Relaxed crystal structures

La17GdCu6O36 (C2/m), relaxed in r2SCAN+U:
{"group": "C2/m", "cell": {"a": 13.682, "b": 11.204, "c": 11.902, "beta": 103.56}, "sites": [["Gd", "2a", 0, 0, 0], ["La", "2b", 0, 0.5, 0], ["La", "4i", 0.0006, 0, 0.3321], ["La", "4i", 0.5005, 0, 0.333], ["La", "8j", 0.361, 0.2525, 0.1278], ["La", "8j", 0.3596, 0.2502, 0.4617], ["La", "8j", 0.3592, 0.2518, 0.7969], ["Cu", "4i", 0.2481, 0, 0.0003], ["Cu", "4i", 0.2498, 0, 0.3326], ["Cu", "4i", 0.2491, 0, 0.6672], ["O", "8j", 0.0007, 0.1247, 0.161], ["O", "8j", 0.0007, 0.3719, 0.1666], ["O", "4h", 0, 0.127, 0.5], ["O", "4h", 0, 0.3727, 0.5], ["O", "8j", 0.1675, 0.1162, 0.0423], ["O", "8j", 0.1709, 0.1187, 0.3757], ["O", "8j", 0.1703, 0.1187, 0.7106], ["O", "8j", 0.1732, 0.3807, 0.0425], ["O", "8j", 0.1728, 0.381, 0.3765], ["O", "8j", 0.1719, 0.3811, 0.7107]]}

La17GdCu6O36 (C2/m), relaxed in HSE06:
{"group": "C2/m", "cell": {"a": 13.686, "b": 11.178, "c": 11.847, "beta": 103.25}, "sites": [["Gd", "2a", 0, 0, 0], ["La", "2b", 0, 0.5, 0], ["La", "4i", 0.0006, 0, 0.3322], ["La", "4i", 0.5005, 0, 0.333], ["La", "8j", 0.3617, 0.2524, 0.1282], ["La", "8j", 0.3603, 0.2502, 0.462], ["La", "8j", 0.3601, 0.2517, 0.7972], ["Cu", "4i", 0.2482, 0, 0.0003], ["Cu", "4i", 0.2498, 0, 0.3327], ["Cu", "4i", 0.2491, 0, 0.6672], ["O", "8j", 0.0007, 0.1251, 0.1614], ["O", "8j", 0.0007, 0.3717, 0.1666], ["O", "4h", 0, 0.1273, 0.5], ["O", "4h", 0, 0.3724, 0.5], ["O", "8j", 0.1677, 0.1158, 0.0411], ["O", "8j", 0.1705, 0.118, 0.3745], ["O", "8j", 0.1699, 0.118, 0.7092], ["O", "8j", 0.1729, 0.3813, 0.0413], ["O", "8j", 0.1724, 0.3817, 0.3751], ["O", "8j", 0.1715, 0.3818, 0.7093]]}

La17Cu6CmO36 (C2/m), relaxed in r2SCAN+U:
{"group": "C2/m", "cell": {"a": 13.685, "b": 11.211, "c": 11.92, "beta": 103.6}, "sites": [["Cm", "2a", 0, 0, 0], ["La", "2b", 0, 0.5, 0], ["La", "4i", 0.0004, 0, 0.3327], ["La", "4i", 0.5004, 0, 0.3331], ["La", "8j", 0.3605, 0.2515, 0.128], ["La", "8j", 0.3595, 0.2501, 0.4617], ["La", "8j", 0.3593, 0.251, 0.7963], ["Cu", "4i", 0.2487, 0, 0.0001], ["Cu", "4i", 0.2498, 0, 0.3328], ["Cu", "4i", 0.2493, 0, 0.6669], ["O", "8j", 0.0005, 0.1255, 0.163], ["O", "8j", 0.0005, 0.3722, 0.1667], ["O", "4h", 0, 0.1271, 0.5], ["O", "4h", 0, 0.3727, 0.5], ["O", "8j", 0.1683, 0.1169, 0.0423], ["O", "8j", 0.1711, 0.1187, 0.376], ["O", "8j", 0.1707, 0.1187, 0.7104], ["O", "8j", 0.1727, 0.3805, 0.0427], ["O", "8j", 0.1724, 0.3811, 0.3766], ["O", "8j", 0.1719, 0.3811, 0.7105]]}

La24Cu7MnO48 (C2/m), relaxed in r2SCAN+U:
{"group": "C2/m", "cell": {"a": 13.732, "b": 11.248, "c": 15.895, "beta": 103.64}, "sites": [["Mn", "2a", 0, 0, 0], ["Cu", "2b", 0, 0.5, 0], ["Cu", "2c", 0, 0, 0.5], ["Cu", "2d", 0, 0.5, 0.5], ["Cu", "4i", -0.0003, 0, 0.2497], ["Cu", "4i", 0.5003, 0, 0.2507], ["La", "4i", 0.2506, 0, 0.0005], ["La", "4i", 0.2506, 0, 0.2498], ["La", "4i", 0.2498, 0, 0.4998], ["La", "4i", 0.2494, 0, 0.7491], ["La", "8j", 0.1109, 0.2529, 0.0967], ["La", "8j", 0.1095, 0.2498, 0.3463], ["La", "8j", 0.1099, 0.2502, 0.5964], ["La", "8j", 0.1095, 0.2496, 0.8467], ["O", "8j", 0.2505, 0.1279, 0.1257], ["O", "8j", 0.2495, 0.1274, 0.3745], ["O", "8j", 0.2501, 0.1276, 0.6246], ["O", "8j", 0.2496, 0.1265, 0.8745], ["O", "8j", 0.9177, 0.1208, 0.0303], ["O", "8j", 0.9221, 0.1187, 0.2828], ["O", "8j", 0.9217, 0.1187, 0.5324], ["O", "8j", 0.9229, 0.1185, 0.7842], ["O", "8j", 0.9218, 0.3819, 0.0325], ["O", "8j", 0.9221, 0.3814, 0.283], ["O", "8j", 0.9215, 0.3814, 0.5322], ["O", "8j", 0.9214, 0.3815, 0.782]]}

La17GdCu6O36 (Cm), relaxed in r2SCAN+U:
{"group": "Cm", "cell": {"a": 13.676, "b": 11.201, "c": 11.918, "beta": 103.71}, "sites": [["Gd", "2a", 0.3638, 0, 0.1292], ["La", "2a", 0.3592, 0, 0.4599], ["La", "2a", 0.359, 0, 0.7961], ["La", "2a", 0.86, 0, 0.1285], ["La", "2a", 0.8597, 0, 0.4612], ["La", "2a", 0.8596, 0, 0.7955], ["La", "2a", 0.6394, 0, 0.2041], ["La", "2a", 0.6404, 0, 0.5378], ["La", "2a", 0.6401, 0, 0.8718], ["La", "2a", 0.1424, 0, 0.2043], ["La", "2a", 0.1409, 0, 0.5384], ["La", "2a", 0.1411, 0, 0.8741], ["La", "4b", -0.0012, 0.2505, 0.0007], ["La", "4b", -0.0005, 0.2503, 0.3322], ["La", "4b", -0.0002, 0.2499, 0.6668], ["Cu", "4b", 0.2501, 0.2487, 0.0029], ["Cu", "4b", 0.2504, 0.2488, 0.3309], ["Cu", "4b", 0.25, 0.25, 0.6667], ["O", "4b", 0.0002, 0.1233, 0.1667], ["O", "4b", 0.0003, 0.1228, 0.5], ["O", "4b", -0.0002, 0.1229, 0.8338], ["O", "4b", 0.4968, 0.1203, 0.1665], ["O", "4b", 0.4997, 0.1228, 0.4991], ["O", "4b", 0.4993, 0.1226, 0.8337], ["O", "4b", 0.1706, 0.1312, 0.045], ["O", "4b", 0.1731, 0.1309, 0.3768], ["O", "4b", 0.1726, 0.1311, 0.7115], ["O", "4b", 0.6712, 0.1313, 0.0441], ["O", "4b", 0.6724, 0.1319, 0.3753], ["O", "4b", 0.6713, 0.131, 0.7098], ["O", "4b", 0.3278, 0.1284, 0.2849], ["O", "4b", 0.3284, 0.1311, 0.6234], ["O", "4b", 0.3288, 0.1273, 0.9638], ["O", "4b", 0.829, 0.132, 0.2888], ["O", "4b", 0.8281, 0.1309, 0.6229], ["O", "4b", 0.828, 0.1329, 0.957]]}

La23GdCu7MnO48 (Cm), relaxed in r2SCAN+U:
{"group": "Cm", "cell": {"a": 13.719, "b": 11.235, "c": 15.849, "beta": 103.55}, "sites": [["Mn", "2a", 0.0016, 0, -0.0007], ["Cu", "2a", 0.4979, 0, 0.0003], ["Cu", "2a", 0.0001, 0, 0.5001], ["Cu", "2a", 0.4998, 0, 0.4999], ["Cu", "2a", 0.0007, 0, 0.249], ["Cu", "2a", 0.0001, 0, 0.7511], ["Cu", "2a", 0.5003, 0, 0.2499], ["Cu", "2a", 0.4987, 0, 0.75], ["Gd", "2a", 0.2499, 0, 0.0004], ["La", "2a", 0.7494, 0, 0.9995], ["La", "2a", 0.2513, 0, 0.2484], ["La", "2a", 0.7487, 0, 0.7507], ["La", "2a", 0.2498, 0, 0.4998], ["La", "2a", 0.7501, 0, 0.5003], ["La", "2a", 0.2485, 0, 0.7504], ["La", "2a", 0.7513, 0, 0.2504], ["La", "4b", 0.1123, 0.2506, 0.0962], ["La", "4b", 0.8875, 0.2554, 0.9039], ["La", "4b", 0.1097, 0.2495, 0.3458], ["La", "4b", 0.8902, 0.2501, 0.6542], ["La", "4b", 0.1095, 0.2503, 0.5968], ["La", "4b", 0.8904, 0.2502, 0.4032], ["La", "4b", 0.109, 0.2479, 0.8482], ["La", "4b", 0.8909, 0.2515, 0.1518], ["O", "4b", 0.2513, 0.1253, 0.1214], ["O", "4b", 0.7486, 0.1287, 0.8746], ["O", "4b", 0.2498, 0.1272, 0.3738], ["O", "4b", 0.7502, 0.1274, 0.6258], ["O", "4b", 0.2497, 0.1274, 0.6253], ["O", "4b", 0.7502, 0.1276, 0.3751], ["O", "4b", 0.2487, 0.1239, 0.8787], ["O", "4b", 0.7512, 0.1274, 0.1253], ["O", "4b", 0.9193, 0.1213, 0.0297], ["O", "4b", 0.0864, 0.1183, 0.9706], ["O", "4b", 0.9231, 0.1189, 0.2823], ["O", "4b", 0.0783, 0.1186, 0.7181], ["O", "4b", 0.9218, 0.1187, 0.5327], ["O", "4b", 0.0785, 0.1187, 0.4675], ["O", "4b", 0.9228, 0.1185, 0.785], ["O", "4b", 0.0785, 0.1184, 0.2151], ["O", "4b", 0.9174, 0.3846, 0.0317], ["O", "4b", 0.0765, 0.3813, 0.9682], ["O", "4b", 0.9216, 0.3816, 0.2822], ["O", "4b", 0.0768, 0.3813, 0.7175], ["O", "4b", 0.9211, 0.3813, 0.5322], ["O", "4b", 0.0783, 0.3813, 0.4676], ["O", "4b", 0.9199, 0.3817, 0.7827], ["O", "4b", 0.0786, 0.3814, 0.2172]]}

La23GdCu7AuO48 (Cm), relaxed in r2SCAN+U:
{"group": "Cm", "cell": {"a": 13.717, "b": 11.243, "c": 15.9, "beta": 103.67}, "sites": [["Au", "2a", 0.0013, 0, 0], ["Cu", "2a", 0.4977, 0, 0.0003], ["Cu", "2a", 0.0002, 0, 0.5001], ["Cu", "2a", 0.4998, 0, 0.4999], ["Cu", "2a", 0.0004, 0, 0.2499], ["Cu", "2a", 0.0005, 0, 0.7503], ["Cu", "2a", 0.4994, 0, 0.2506], ["Cu", "2a", 0.4997, 0, 0.7495], ["Gd", "2a", 0.2549, 0, 0.0003], ["La", "2a", 0.7466, 0, 1], ["La", "2a", 0.2495, 0, 0.2489], ["La", "2a", 0.7508, 0, 0.7505], ["La", "2a", 0.2499, 0, 0.4999], ["La", "2a", 0.75, 0, 0.5002], ["La", "2a", 0.2494, 0, 0.7503], ["La", "2a", 0.7505, 0, 0.2506], ["La", "4b", 0.1116, 0.2493, 0.0969], ["La", "4b", 0.8886, 0.2542, 0.9033], ["La", "4b", 0.1095, 0.2496, 0.3464], ["La", "4b", 0.8905, 0.2501, 0.6537], ["La", "4b", 0.1099, 0.2502, 0.5965], ["La", "4b", 0.8901, 0.2502, 0.4036], ["La", "4b", 0.1101, 0.2495, 0.8464], ["La", "4b", 0.8898, 0.253, 0.1537], ["O", "4b", 0.2502, 0.1243, 0.1209], ["O", "4b", 0.7498, 0.1277, 0.8752], ["O", "4b", 0.2496, 0.1272, 0.3743], ["O", "4b", 0.7503, 0.1273, 0.6253], ["O", "4b", 0.2501, 0.1274, 0.6253], ["O", "4b", 0.7498, 0.1275, 0.3752], ["O", "4b", 0.2505, 0.1244, 0.8778], ["O", "4b", 0.7496, 0.1278, 0.1262], ["O", "4b", 0.9173, 0.128, 0.0344], ["O", "4b", 0.0874, 0.1245, 0.9661], ["O", "4b", 0.9224, 0.1188, 0.2827], ["O", "4b", 0.0792, 0.1186, 0.7178], ["O", "4b", 0.9219, 0.1187, 0.5326], ["O", "4b", 0.0785, 0.1187, 0.4677], ["O", "4b", 0.9225, 0.1189, 0.7828], ["O", "4b", 0.0788, 0.1187, 0.2172], ["O", "4b", 0.9162, 0.3851, 0.031], ["O", "4b", 0.0769, 0.3817, 0.9689], ["O", "4b", 0.9207, 0.3819, 0.283], ["O", "4b", 0.0778, 0.3816, 0.7168], ["O", "4b", 0.9213, 0.3814, 0.5321], ["O", "4b", 0.0783, 0.3813, 0.4677], ["O", "4b", 0.9214, 0.3815, 0.7824], ["O", "4b", 0.0772, 0.3813, 0.2175]]}

La23GdCu7AuO48 (P1), relaxed in r2SCAN+U:
{"group": "P1", "cell": {"a": 8.869, "b": 8.86, "c": 15.912, "alpha": 100.61, "beta": 100.64, "gamma": 78.71}, "sites": [["Au", "1a", -0.0009, 0.0023, -0.0023], ["Gd", "1a", 0.8652, 0.3654, 0.8456], ["Cu", "1a", -0.0006, -0.0003, 0.25], ["Cu", "1a", 0.0003, 0.0001, 0.5004], ["Cu", "1a", -0.0003, 0.002, 0.7516], ["Cu", "1a", 0.5011, 0.4998, -0.002], ["Cu", "1a", 0.4995, 0.4997, 0.2507], ["Cu", "1a", 0.5002, 0.5002, 0.5004], ["Cu", "1a", 0.5025, 0.4994, 0.751], ["La", "1a", 0.2527, 0.253, -0.001], ["La", "1a", 0.2484, 0.2487, 0.2495], ["La", "1a", 0.2501, 0.2499, 0.5001], ["La", "1a", 0.249, 0.2494, 0.7493], ["La", "1a", 0.7468, 0.7464, -0.0012], ["La", "1a", 0.7499, 0.7502, 0.2507], ["La", "1a", 0.7501, 0.7502, 0.5005], ["La", "1a", 0.7511, 0.7498, 0.7505], ["La", "1a", 0.8574, 0.362, 0.0955], ["La", "1a", 0.8596, 0.3591, 0.3466], ["La", "1a", 0.8597, 0.3598, 0.5972], ["La", "1a", 0.3621, 0.8581, 0.0965], ["La", "1a", 0.3594, 0.8597, 0.3466], ["La", "1a", 0.3608, 0.8598, 0.5965], ["La", "1a", 0.3629, 0.8597, 0.8447], ["La", "1a", 0.1405, 0.6386, 0.1543], ["La", "1a", 0.1401, 0.64, 0.4038], ["La", "1a", 0.1404, 0.6408, 0.6534], ["La", "1a", 0.1413, 0.6375, 0.9019], ["La", "1a", 0.6384, 0.1412, 0.1545], ["La", "1a", 0.64, 0.1408, 0.4043], ["La", "1a", 0.6418, 0.1413, 0.6552], ["La", "1a", 0.6398, 0.1448, 0.902], ["O", "1a", 0.1217, 0.3761, 0.1238], ["O", "1a", 0.1222, 0.3768, 0.3748], ["O", "1a", 0.1221, 0.3773, 0.6247], ["O", "1a", 0.1192, 0.3774, 0.8731], ["O", "1a", 0.376, 0.1226, 0.1245], ["O", "1a", 0.3771, 0.1226, 0.3751], ["O", "1a", 0.3779, 0.1228, 0.6249], ["O", "1a", 0.3778, 0.1251, 0.8736], ["O", "1a", 0.6222, 0.8761, 0.1257], ["O", "1a", 0.6226, 0.8776, 0.3756], ["O", "1a", 0.6235, 0.8777, 0.6255], ["O", "1a", 0.625, 0.8777, 0.8747], ["O", "1a", 0.8757, 0.6222, 0.1253], ["O", "1a", 0.8771, 0.6224, 0.3754], ["O", "1a", 0.8775, 0.6224, 0.6253], ["O", "1a", 0.8776, 0.6182, 0.875], ["O", "1a", 0.7898, 0.046, 0.0344], ["O", "1a", 0.8029, 0.0406, 0.283], ["O", "1a", 0.8041, 0.0415, 0.5336], ["O", "1a", 0.803, 0.0403, 0.7832], ["O", "1a", 0.0446, 0.7919, 0.034], ["O", "1a", 0.0399, 0.8025, 0.2826], ["O", "1a", 0.0403, 0.8028, 0.5326], ["O", "1a", 0.041, 0.8033, 0.7826], ["O", "1a", 0.3046, 0.5393, 0.0307], ["O", "1a", 0.3027, 0.5396, 0.283], ["O", "1a", 0.303, 0.5403, 0.5324], ["O", "1a", 0.3042, 0.5411, 0.7821], ["O", "1a", 0.5397, 0.3048, 0.0316], ["O", "1a", 0.5397, 0.3032, 0.2835], ["O", "1a", 0.5412, 0.3038, 0.5335], ["O", "1a", 0.54, 0.3029, 0.7827], ["O", "1a", 0.1964, 0.9588, 0.2174], ["O", "1a", 0.1969, 0.9593, 0.4676], ["O", "1a", 0.1957, 0.9613, 0.717], ["O", "1a", 0.2107, 0.9576, 0.9638], ["O", "1a", 0.9586, 0.1967, 0.2173], ["O", "1a", 0.9597, 0.1971, 0.468], ["O", "1a", 0.9572, 0.2019, 0.7222], ["O", "1a", 0.9518, 0.2136, 0.9607], ["O", "1a", 0.696, 0.4589, 0.2177], ["O", "1a", 0.6972, 0.4597, 0.4682], ["O", "1a", 0.7022, 0.4569, 0.722], ["O", "1a", 0.698, 0.4588, 0.9643], ["O", "1a", 0.4587, 0.6964, 0.2178], ["O", "1a", 0.4598, 0.6971, 0.4677], ["O", "1a", 0.463, 0.6952, 0.7166], ["O", "1a", 0.4623, 0.697, 0.9669]]}
